Relaxed structures from a DFT study of interstitial H at the threading mixed (a+c) dislocation in GaN (P63mc)

They can include metastable forms and reference structures, such as a clean host or a free molecule. Learned potentials proposed many of the starting structures, and made any amorphous part.

The defect in the dipole's cell (Ga336HN336, charge -2, net moment 1 μB), relaxed in r2SCAN:
673
Lattice="19.2073 -19.3712 2.4399 18.9034 19.3712 -3.2153 0 0 10.3674" pbc="T T T"
N 13.838 11.983 -1.985
N 21.738 9.211 -1.759
N 17.03 11.964 -1.767
N 23.372 11.991 -1.769
N 20.221 11.973 -1.705
N 15.67 14.799 -1.648
N 18.826 14.754 -1.575
N 21.977 14.758 -1.591
Ga 28.056 7.446 -1.529
Ga 13.735 10.115 -1.445
Ga 26.471 10.16 -1.373
N 20.664 17.536 -1.379
N 17.493 17.562 -1.364
Ga 15.323 7.271 -1.331
Ga 26.626 4.714 -1.178
Ga 24.928 7.422 -1.218
Ga 16.937 10.096 -1.2
Ga 23.325 10.155 -1.166
Ga 15.43 12.92 -1.163
Ga 24.967 12.914 -1.166
Ga 18.569 7.338 -1.116
Ga 21.773 7.385 -1.085
Ga 20.147 10.124 -1.109
Ga 23.507 4.653 -0.979
Ga 18.631 12.888 -1.048
Ga 21.814 12.903 -1.048
Ga 20.336 4.609 -0.93
Ga 17.26 15.681 -0.89
Ga 20.422 15.67 -0.876
Ga 25.42 1.935 -0.789
Ga 32.183 1.223 -0.66
Ga 19.123 1.824 -0.655
Ga 22.276 1.87 -0.695
Ga 19.107 18.447 -0.658
Ga 35.333 0.954 -0.607
N 32.579 4.779 -0.385
N 7.092 4.648 -0.261
Ga 12.847 0.54 -0.126
Ga 34.167 3.759 -0.126
N 10.368 4.58 -0.085
Ga 9.888 0.845 0.046
N 8.876 7.405 -0.039
Ga 3.581 0.922 0.081
Ga 6.743 0.917 0.063
N 29.565 4.798 0.232
N 10.551 10.213 0.154
Ga 16.779 -3.799 0.295
Ga 5.456 3.703 0.282
N 12.138 7.315 0.273
Ga 8.665 3.673 0.353
N 13.749 4.394 0.447
N 27.994 7.472 0.411
Ga 7.223 6.483 0.468
N 13.768 10.137 0.525
Ga 11.937 3.58 0.584
N 15.351 7.26 0.64
N 26.425 10.184 0.571
N 12.208 -4.774 0.724
N 31.854 -4.548 0.698
Ga 31.196 4.062 0.697
Ga 10.438 6.423 0.675
N 24.903 7.421 0.727
Ga 15.403 -6.591 0.82
N 26.596 4.696 0.763
N 18.581 7.321 0.846
N 16.951 10.103 0.765
N 20.142 10.129 0.847
N 23.301 10.167 0.784
N 15.431 12.946 0.804
N 24.921 12.948 0.782
N 10.658 -7.439 0.881
N 17.125 4.496 0.929
Ga 29.62 6.597 0.861
N 21.77 7.376 0.868
Ga 12.102 9.208 0.941
N 18.62 12.909 0.911
N 21.786 12.928 0.906
Ga 31.452 -6.403 0.995
N 20.354 4.581 1.028
N 23.512 4.634 0.971
H 31.012 -4.121 1.13
N 33.525 -1.705 1.071
N 28.63 2.012 1.056
Ga 13.687 6.288 1.067
Ga 28.036 9.269 1.051
N 17.227 15.721 1.068
N 20.385 15.706 1.078
N 7.573 -7.388 1.242
Ga 13.849 -4.059 1.179
N 25.447 1.903 1.167
Ga 12.289 -6.586 1.33
N 9.242 -4.668 1.275
N 30.295 -0.546 1.279
N 32.228 1.318 1.282
N 15.991 1.646 1.339
N 19.143 1.783 1.302
N 22.297 1.843 1.261
Ga 28.202 3.834 1.346
Ga 26.515 6.53 1.284
Ga 15.311 9.15 1.267
Ga 24.9 9.246 1.339
Ga 13.755 12.01 1.256
N 19.076 18.491 1.297
N 27.274 -0.79 1.407
N 35.363 1.016 1.354
Ga 16.969 6.387 1.429
Ga 10.709 -9.244 1.492
N 6.191 -4.608 1.518
Ga 33.34 -3.605 1.496
N 24.174 -0.907 1.508
Ga 23.382 6.481 1.5
Ga 18.54 9.187 1.451
Ga 21.741 9.221 1.473
Ga 16.985 11.964 1.454
Ga 20.198 11.969 1.523
Ga 23.371 11.988 1.465
N 29.198 -3.468 1.553
N 11.204 -1.985 1.566
N 21.035 -0.958 1.596
Ga 15.573 3.522 1.572
Ga 25.129 3.746 1.619
Ga 20.203 6.445 1.55
Ga 21.95 14.744 1.641
Ga 15.568 14.783 1.606
N 8.072 -1.848 1.7
N 14.75 -1.365 1.691
N 17.874 -1.052 1.691
Ga 18.801 3.651 1.726
Ga 21.991 3.7 1.728
Ga 18.776 14.739 1.654
Ga 9.184 -6.507 1.784
N 26.112 -3.66 1.788
N 4.921 -1.83 1.792
Ga 35.156 -0.87 1.806
Ga 32.1 -0.643 1.844
N 12.825 0.571 1.804
N 34.149 3.852 1.81
Ga 20.632 17.514 1.849
Ga 10.844 -3.824 1.853
N 22.962 -3.707 1.851
Ga 23.938 0.957 1.95
Ga 27.107 1.056 1.858
Ga 30.321 1.383 1.911
Ga 17.461 17.529 1.861
N 19.836 -3.748 1.971
Ga 28.951 -1.678 2.038
N 3.609 0.945 2.037
N 6.768 0.943 2.017
N 9.9 0.885 1.997
Ga 20.782 0.913 2.024
N 23.08 -14.724 2.137
N 21.612 -6.494 2.14
N 24.806 -6.467 2.092
Ga 17.649 0.835 2.078
Ga 33.832 1.993 2.118
N 19.907 -14.728 2.201
N 23.272 -9.231 2.235
N 28.074 -6.417 2.226
N 16.754 -3.882 2.23
Ga 7.79 -3.707 2.151
Ga 25.826 -1.784 2.197
Ga 14.648 0.582 2.241
N 5.482 3.723 2.24
N 21.637 -11.985 2.266
N 24.838 -11.966 2.255
N 20.095 -9.255 2.339
N 26.498 -9.196 2.306
N 18.469 -6.543 2.345
Ga 4.668 -3.69 2.288
Ga 22.675 -1.837 2.29
N 8.694 3.703 2.316
N 16.787 -14.67 2.385
N 18.481 -11.978 2.427
Ga 19.527 -1.883 2.392
Ga 12.876 -1.395 2.403
Ga 9.714 -0.999 2.397
N 7.245 6.495 2.429
Ga 24.609 -4.58 2.546
Ga 27.867 -4.468 2.478
Ga 16.377 -2.036 2.512
Ga 3.37 -0.921 2.527
Ga 6.537 -0.926 2.475
N 11.964 3.6 2.538
N 31.084 3.791 2.511
Ga 19.616 -18.456 2.56
N 16.944 -9.262 2.606
Ga 21.456 -4.625 2.627
N 10.472 6.434 2.641
Ga 21.485 -15.685 2.741
N 15.347 -11.941 2.745
Ga 11.564 1.706 2.726
Ga 8.392 1.825 2.745
Ga 5.223 1.856 2.736
Ga 18.341 -15.689 2.848
Ga 23.241 -7.368 2.793
Ga 26.463 -7.298 2.838
N 15.344 -6.563 2.758
Ga 18.372 -4.688 2.825
Ga 2.053 1.845 2.761
N 29.557 6.547 2.798
Ga 20.07 -12.925 2.941
Ga 23.234 -12.903 2.857
Ga 21.705 -10.154 2.921
Ga 24.888 -10.112 2.898
Ga 20.089 -7.415 2.919
Ga 32.687 4.687 2.859
N 12.136 9.191 2.914
N 13.798 -9.243 3.002
N 31.432 -6.353 2.954
N 13.728 -3.778 2.997
Ga 7.11 4.626 2.96
N 13.746 6.291 3.045
N 27.986 9.245 2.991
Ga 18.559 -10.171 3.106
Ga 28.101 -10.09 3.055
Ga 10.367 4.541 3.127
Ga 16.945 -12.9 3.174
N 12.217 -11.897 3.186
Ga 16.973 -7.446 3.218
Ga 29.723 -7.248 3.211
N 26.46 6.493 3.227
Ga 8.863 7.401 3.177
N 15.357 9.132 3.236
N 13.817 11.972 3.217
N 12.225 -6.528 3.27
Ga 15.316 -4.726 3.315
N 28.106 3.753 3.283
N 24.872 9.233 3.285
Ga 15.424 -10.151 3.439
N 10.652 -9.207 3.433
N 33.28 -3.533 3.422
N 17 6.364 3.394
N 23.349 6.454 3.449
N 18.561 9.18 3.41
N 21.738 9.212 3.425
Ga 10.508 10.229 3.364
N 17.023 11.967 3.417
N 23.37 11.992 3.415
N 15.539 3.518 3.521
Ga 29.71 4.743 3.477
N 20.196 6.422 3.507
Ga 12.089 7.304 3.481
N 20.217 11.974 3.479
Ga 13.842 -12.814 3.586
N 25.063 3.701 3.564
N 15.646 14.811 3.561
N 18.818 14.756 3.611
N 21.975 14.759 3.594
Ga 13.849 -7.451 3.663
N 9.123 -6.463 3.727
N 18.766 3.618 3.685
N 21.941 3.661 3.681
Ga 13.776 4.421 3.678
Ga 28.056 7.446 3.654
Ga 13.73 10.113 3.743
N 10.746 -3.739 3.788
N 35.137 -0.825 3.761
N 32.102 -0.616 3.784
N 27.041 1.019 3.813
Ga 26.47 10.16 3.811
N 20.662 17.536 3.806
N 17.489 17.564 3.82
Ga 12.279 -10.115 3.86
Ga 31.589 -4.482 3.877
N 23.869 0.91 3.905
N 30.276 1.322 3.85
Ga 15.323 7.27 3.853
Ga 12.36 -4.729 3.97
N 28.871 -1.675 3.999
N 17.6 0.791 4.028
N 20.724 0.864 3.977
Ga 26.626 4.713 4.005
Ga 24.928 7.421 3.965
Ga 16.933 10.099 3.983
Ga 23.324 10.155 4.018
Ga 15.41 12.924 4.013
Ga 24.966 12.914 4.017
Ga 10.724 -7.421 4.126
N 7.723 -3.657 4.096
N 33.839 2.069 4.069
Ga 17.09 4.546 4.144
Ga 18.568 7.339 4.068
Ga 21.773 7.385 4.099
Ga 20.146 10.125 4.074
Ga 18.625 12.89 4.135
Ga 21.812 12.904 4.136
N 4.617 -3.649 4.239
N 22.607 -1.89 4.243
N 25.753 -1.835 4.152
N 14.608 0.551 4.174
Ga 23.508 4.651 4.204
N 19.466 -1.94 4.345
Ga 33.49 -1.762 4.312
N 12.821 -1.324 4.338
Ga 28.584 2.072 4.289
Ga 20.337 4.609 4.253
Ga 17.243 15.683 4.295
Ga 20.417 15.67 4.308
N 27.739 -4.582 4.444
N 6.482 -0.879 4.431
N 9.655 -0.947 4.356
Ga 25.425 1.928 4.394
N 19.645 -18.424 4.516
Ga 7.599 -7.39 4.484
Ga 9.272 -4.694 4.519
N 24.545 -4.633 4.499
N 16.369 -2.117 4.461
N 3.325 -0.879 4.481
Ga 30.286 -0.562 4.531
Ga 32.184 1.224 4.524
Ga 19.124 1.824 4.528
Ga 22.278 1.868 4.489
Ga 19.103 18.447 4.526
N 21.388 -4.674 4.576
Ga 27.275 -0.773 4.644
Ga 35.337 0.958 4.579
Ga 15.975 1.721 4.561
N 21.506 -15.663 4.695
N 23.205 -7.395 4.748
Ga 24.169 -0.884 4.74
N 11.502 1.788 4.683
N 2.011 1.887 4.715
N 5.182 1.895 4.691
N 8.354 1.872 4.702
N 18.353 -15.653 4.797
N 23.243 -12.891 4.811
N 26.446 -7.344 4.805
N 18.284 -4.749 4.768
Ga 6.183 -4.624 4.755
Ga 11.153 -2.073 4.8
Ga 21.024 -0.924 4.825
N 32.58 4.78 4.798
N 20.064 -12.909 4.891
N 21.685 -10.157 4.872
N 24.888 -10.12 4.857
N 20.034 -7.44 4.866
Ga 29.225 -3.432 4.943
Ga 8.041 -1.881 4.928
Ga 14.726 -1.282 4.929
Ga 17.861 -0.992 4.914
N 7.093 4.648 4.923
N 28.128 -10.101 5.023
Ga 26.125 -3.631 5.014
Ga 4.89 -1.851 5.021
N 16.919 -12.874 5.116
N 18.521 -10.172 5.051
Ga 22.957 -3.677 5.08
Ga 12.848 0.54 5.058
Ga 34.167 3.76 5.058
N 10.368 4.58 5.099
N 8.877 7.406 5.145
N 16.899 -7.478 5.16
N 29.764 -7.268 5.188
Ga 19.832 -3.71 5.205
Ga 9.888 0.845 5.23
Ga 6.744 0.917 5.246
Ga 18.093 -17.517 5.267
Ga 24.797 -6.424 5.319
N 15.192 -4.819 5.252
Ga 3.582 0.922 5.265
N 10.551 10.217 5.34
Ga 19.958 -14.763 5.435
Ga 23.114 -14.748 5.366
N 15.368 -10.163 5.379
Ga 21.617 -6.464 5.372
Ga 28.04 -6.35 5.448
N 29.565 4.801 5.414
N 13.781 -12.837 5.525
Ga 21.668 -11.993 5.499
Ga 24.848 -11.967 5.48
Ga 23.281 -9.213 5.464
Ga 26.485 -9.172 5.527
Ga 16.78 -3.799 5.478
Ga 5.456 3.703 5.466
Ga 8.665 3.673 5.537
N 12.137 7.316 5.457
Ga 16.86 -14.724 5.625
Ga 20.124 -9.244 5.576
N 13.772 -7.484 5.602
Ga 18.494 -6.514 5.585
N 13.75 4.394 5.631
N 27.994 7.473 5.594
Ga 18.533 -11.997 5.666
N 31.86 -4.592 5.723
Ga 7.224 6.484 5.652
N 13.768 10.135 5.713
N 12.216 -10.138 5.799
Ga 16.994 -9.272 5.848
Ga 11.938 3.58 5.768
N 15.352 7.26 5.824
N 26.424 10.185 5.755
N 12.209 -4.774 5.907
Ga 31.196 4.066 5.879
N 26.595 4.7 5.946
Ga 10.438 6.424 5.858
N 24.902 7.423 5.911
N 16.951 10.103 5.948
Ga 15.415 -11.977 5.987
Ga 15.403 -6.591 6.004
Ga 29.62 6.599 6.045
N 18.581 7.322 6.03
N 20.142 10.13 6.031
N 23.3 10.168 5.968
N 15.433 12.942 5.981
N 24.921 12.948 5.966
N 10.657 -7.439 6.065
N 17.124 4.496 6.113
N 21.769 7.377 6.052
Ga 12.101 9.21 6.124
N 18.619 12.909 6.095
N 21.785 12.928 6.089
Ga 13.856 -9.275 6.246
Ga 31.415 -6.339 6.192
N 28.627 2.019 6.24
N 20.354 4.582 6.212
N 23.509 4.637 6.154
Ga 13.687 6.289 6.25
Ga 28.036 9.27 6.235
N 33.508 -1.717 6.269
N 25.439 1.911 6.347
N 17.214 15.722 6.251
N 20.38 15.706 6.262
Ga 12.286 -11.939 6.429
N 7.572 -7.388 6.426
Ga 13.85 -4.059 6.363
N 22.295 1.845 6.444
Ga 15.31 9.151 6.449
Ga 13.747 12.024 6.408
Ga 12.289 -6.586 6.514
N 9.242 -4.667 6.458
N 30.282 -0.532 6.459
N 35.36 1.011 6.539
N 32.226 1.321 6.465
N 15.991 1.647 6.522
N 19.142 1.783 6.486
Ga 28.201 3.84 6.529
Ga 26.515 6.533 6.467
Ga 24.899 9.247 6.523
N 19.072 18.49 6.481
N 27.252 -0.766 6.579
Ga 16.969 6.387 6.612
Ga 18.54 9.187 6.633
Ga 16.983 11.964 6.634
Ga 23.37 11.989 6.649
Ga 10.709 -9.244 6.675
N 6.19 -4.608 6.702
Ga 33.215 -3.631 6.663
N 11.204 -1.985 6.75
N 24.167 -0.904 6.691
Ga 20.203 6.445 6.734
Ga 23.381 6.483 6.683
Ga 21.74 9.222 6.656
Ga 20.196 11.97 6.706
N 29.094 -3.413 6.797
N 21.032 -0.957 6.779
Ga 15.572 3.523 6.755
Ga 25.126 3.752 6.802
Ga 18.767 14.74 6.834
Ga 21.947 14.745 6.824
Ga 15.543 14.781 6.754
N 8.072 -1.848 6.884
N 14.749 -1.365 6.875
N 17.873 -1.051 6.875
Ga 18.8 3.651 6.91
Ga 21.989 3.701 6.911
Ga 9.183 -6.507 6.968
Ga 10.844 -3.824 7.037
N 22.951 -3.706 7.033
N 26.079 -3.659 6.964
N 4.92 -1.83 6.976
Ga 35.145 -0.879 6.989
Ga 32.086 -0.643 7.026
N 12.825 0.572 6.988
Ga 27.096 1.071 7.04
N 34.149 3.851 6.994
Ga 17.454 17.528 7.043
Ga 20.629 17.513 7.032
Ga 23.934 0.959 7.133
Ga 30.321 1.395 7.096
N 18.055 -17.465 7.222
N 19.832 -3.748 7.154
Ga 28.919 -1.627 7.245
N 3.609 0.944 7.221
N 6.768 0.943 7.201
N 9.9 0.885 7.181
Ga 20.78 0.913 7.207
N 23.08 -14.724 7.321
N 21.611 -6.494 7.325
N 24.803 -6.467 7.278
Ga 7.789 -3.707 7.335
Ga 17.648 0.836 7.261
Ga 33.831 1.991 7.301
N 19.908 -14.727 7.385
N 24.838 -11.966 7.439
N 23.271 -9.232 7.419
N 28.069 -6.414 7.415
N 16.753 -3.881 7.414
Ga 25.819 -1.781 7.376
Ga 14.647 0.582 7.425
N 5.482 3.723 7.424
N 21.637 -11.986 7.45
N 20.095 -9.255 7.523
N 26.497 -9.196 7.489
N 18.469 -6.543 7.528
Ga 4.667 -3.69 7.472
Ga 22.67 -1.837 7.473
N 8.694 3.704 7.5
N 16.788 -14.67 7.569
N 18.481 -11.978 7.611
Ga 19.524 -1.882 7.575
Ga 12.875 -1.395 7.586
Ga 9.713 -0.999 7.581
N 7.246 6.496 7.613
Ga 19.618 -18.456 7.744
Ga 24.591 -4.58 7.732
Ga 27.814 -4.471 7.675
Ga 16.376 -2.036 7.696
Ga 3.368 -0.921 7.711
Ga 6.537 -0.926 7.659
N 11.964 3.6 7.722
N 31.083 3.792 7.693
N 16.944 -9.262 7.79
Ga 21.45 -4.625 7.811
N 10.473 6.436 7.825
Ga 21.486 -15.685 7.925
N 15.347 -11.94 7.929
N 15.343 -6.563 7.942
Ga 11.564 1.706 7.91
Ga 2.052 1.845 7.945
Ga 8.392 1.825 7.929
Ga 5.222 1.856 7.919
Ga 18.342 -15.687 8.032
Ga 23.234 -12.903 8.04
Ga 23.239 -7.37 7.977
Ga 26.461 -7.3 8.024
Ga 18.369 -4.688 8.009
Ga 32.687 4.686 8.043
N 29.557 6.548 7.982
Ga 20.071 -12.925 8.125
Ga 21.704 -10.155 8.105
Ga 24.888 -10.113 8.082
Ga 20.088 -7.415 8.103
Ga 7.11 4.626 8.144
N 12.138 9.196 8.099
Ga 28.102 -10.088 8.238
N 13.798 -9.243 8.186
N 31.432 -6.323 8.153
N 13.727 -3.777 8.18
N 13.746 6.293 8.228
N 27.986 9.246 8.175
Ga 18.559 -10.172 8.29
Ga 10.367 4.542 8.311
Ga 16.945 -12.9 8.358
N 12.218 -11.896 8.37
Ga 16.972 -7.446 8.402
Ga 29.737 -7.236 8.392
N 26.46 6.495 8.411
Ga 8.863 7.402 8.36
N 15.358 9.134 8.419
N 12.225 -6.527 8.453
Ga 15.315 -4.726 8.499
N 28.106 3.757 8.466
N 24.873 9.233 8.469
Ga 10.507 10.229 8.547
Ga 15.424 -10.151 8.622
N 10.652 -9.207 8.616
N 33.206 -3.569 8.624
N 17 6.365 8.577
N 23.348 6.456 8.633
N 18.563 9.179 8.594
N 15.538 3.519 8.704
N 25.061 3.706 8.748
Ga 29.71 4.744 8.662
N 20.196 6.422 8.69
Ga 12.09 7.306 8.665
Ga 13.842 -12.812 8.77
Ga 13.849 -7.45 8.846
N 9.123 -6.463 8.911
N 35.128 -0.832 8.942
N 18.765 3.619 8.869
N 21.94 3.662 8.864
Ga 13.775 4.422 8.862
Ga 12.279 -10.114 9.044
N 10.745 -3.738 8.972
N 32.093 -0.614 8.966
N 27.031 1.033 8.996
N 30.276 1.331 9.037
Ga 31.405 -4.36 9.084
N 23.866 0.914 9.088
Ga 12.359 -4.729 9.154
N 28.835 -1.621 9.187
N 17.599 0.791 9.211
N 20.721 0.865 9.16
Ga 10.724 -7.421 9.31
N 7.723 -3.657 9.28
N 25.742 -1.828 9.334
N 33.838 2.069 9.252
Ga 17.089 4.547 9.327
N 4.616 -3.649 9.422
N 22.601 -1.889 9.426
N 14.608 0.551 9.358
N 19.463 -1.94 9.529
Ga 33.475 -1.775 9.477
N 12.82 -1.324 9.521
N 9.655 -0.947 9.54
Ga 28.581 2.074 9.471
N 27.694 -4.571 9.634
N 16.368 -2.117 9.645
N 6.481 -0.879 9.615
N 19.644 -18.425 9.7
Ga 7.598 -7.39 9.667
Ga 9.272 -4.693 9.703
N 24.532 -4.63 9.686
N 3.323 -0.879 9.665
Ga 30.278 -0.557 9.717
Ga 15.974 1.721 9.745
N 21.383 -4.674 9.761
Ga 27.255 -0.757 9.833
N 21.506 -15.663 9.878
N 23.205 -7.396 9.932
Ga 6.181 -4.624 9.938
Ga 24.162 -0.88 9.922
N 11.501 1.788 9.867
N 2.01 1.886 9.899
N 5.181 1.895 9.874
N 8.354 1.872 9.885
N 18.352 -15.654 9.982
N 23.243 -12.891 9.995
N 24.889 -10.12 10.041
N 20.034 -7.44 10.05
N 26.449 -7.343 9.99
N 18.282 -4.749 9.952
Ga 29.252 -3.439 9.971
Ga 11.153 -2.073 9.984
Ga 21.02 -0.922 10.009
N 20.064 -12.91 10.075
N 21.685 -10.158 10.056
Ga 8.04 -1.881 10.111
Ga 14.725 -1.282 10.113
Ga 17.86 -0.992 10.098
N 18.521 -10.172 10.234
N 28.129 -10.099 10.206
Ga 26.11 -3.623 10.201
Ga 4.889 -1.851 10.204
N 16.919 -12.874 10.299
N 16.899 -7.478 10.344
Ga 22.95 -3.675 10.265
N 29.778 -7.259 10.377
N 15.191 -4.819 10.436
Ga 19.829 -3.71 10.389
Ga 18.091 -17.52 10.45
Ga 23.114 -14.748 10.55
Ga 24.797 -6.422 10.5
Ga 19.958 -14.764 10.619
N 15.368 -10.164 10.563
Ga 23.282 -9.213 10.648
Ga 21.617 -6.464 10.555
Ga 28.038 -6.334 10.625
N 13.781 -12.838 10.709
Ga 21.668 -11.993 10.683
Ga 24.849 -11.967 10.664
Ga 26.486 -9.17 10.711
Ga 16.86 -14.724 10.809
Ga 18.533 -11.997 10.849
Ga 20.124 -9.244 10.759
N 13.772 -7.485 10.786
Ga 18.494 -6.514 10.769
N 12.217 -10.138 10.983
Ga 16.994 -9.272 11.032
Ga 15.415 -11.977 11.171
Ga 13.856 -9.276 11.43
Ga 12.286 -11.939 11.613
N 18.053 -17.467 12.405
